Relaxed surfaces of PdRuSbTe3 (P21)

Miller indices refer to the conventional cell with roughly a = 6.4 Å, b = 6.5 Å, c = 6.5 Å, beta = 89.9°. A slab's termination, or an adsorbate's site, needn't be the most stable one. Unless it was free, the lattice is the bulk crystal's, which may come from another functional.

A (001) slab (4 Pd, 4 Ru, 4 Sb and 12 Te atoms), relaxed in r2SCAN+rVV10:
24
Lattice="6.4419 0 0 0 6.5265 0 0 0 25.9433" pbc="T T F"
Te 2.424 0.948 7.223
Te 0.89 4.227 7.3
Pd 0.04 0.05 8.217
Ru 3.155 3.28 8.209
Te 5.578 2.482 8.685
Sb 3.982 5.729 8.859
Sb 2.494 2.366 10.474
Te 0.935 5.648 10.598
Pd 0.053 3.212 11.328
Ru 3.241 6.504 11.346
Te 5.614 0.765 12.101
Te 3.996 4.077 12.168
Te 2.484 0.814 13.775
Te 0.865 4.028 13.842
Ru 3.238 3.241 14.597
Pd 6.427 6.475 14.616
Te 5.544 2.385 15.345
Sb 3.986 5.629 15.47
Sb 2.497 2.466 17.084
Te 0.902 5.745 17.258
Ru 3.324 0.017 17.735
Pd 6.439 3.313 17.726
Te 5.589 0.964 18.644
Te 4.056 4.212 18.72

A (010) slab (4 Pd, 4 Ru, 4 Sb and 12 Te atoms), relaxed in r2SCAN+rVV10 with the first 12 atoms held:
24
Lattice="6.4419 0 0 -0.0125 6.5587 0 0 0 25.9064" pbc="T T F"
Sb 3.958 0.76 10.473
Te 0.862 5.703 10.516
Pd 6.416 1.62 11.315
Ru 3.206 4.928 11.342
Te 5.561 4.134 12.126
Te 2.464 2.482 12.17
Sb 2.471 5.798 13.736
Te 5.567 0.856 13.779
Ru 3.223 1.63 14.605
Pd 0.013 4.938 14.578
Te 0.868 2.424 15.39
Te 3.965 4.076 15.433
Te 5.357 0.672 7.249
Sb 2.175 5.809 7.302
Ru 3.129 1.513 8.217
Pd 6.301 4.884 8.194
Te 0.716 2.358 8.69
Te 3.83 4.029 8.807
Sb 3.881 0.703 17.055
Te 0.746 5.621 17.228
Pd 6.336 1.564 17.735
Ru 3.16 4.767 17.715
Te 2.301 2.395 18.71
Te 5.394 3.898 18.657

A (100) slab (4 Pd, 4 Ru, 4 Sb and 12 Te atoms), relaxed in r2SCAN+rVV10 with the first 12 atoms held:
24
Lattice="6.5265 0 0 0 6.5587 0 0 0 25.708" pbc="T T F"
Te 0.813 2.435 10.31
Te 2.466 5.713 10.31
Pd 3.266 1.633 11.206
Pd 0.002 4.95 11.16
Te 5.729 0.87 12.056
Te 4.077 4.148 12.056
Sb 2.424 0.777 13.665
Te 0.857 4.093 13.652
Ru 0.029 1.649 14.399
Ru 3.292 4.947 14.409
Sb 5.687 5.818 15.143
Te 4.12 2.502 15.156
Te 0.901 3.965 7.153
Sb 2.288 0.577 7.382
Ru 0.076 1.644 8.096
Ru 3.25 4.876 8.122
Te 4.124 2.454 8.502
Sb 5.687 5.767 8.565
Te 0.787 2.225 16.877
Te 2.489 5.517 16.862
Pd 3.306 1.436 17.517
Pd 6.453 4.724 17.483
Te 5.585 0.481 18.483
Te 4.154 3.779 18.572
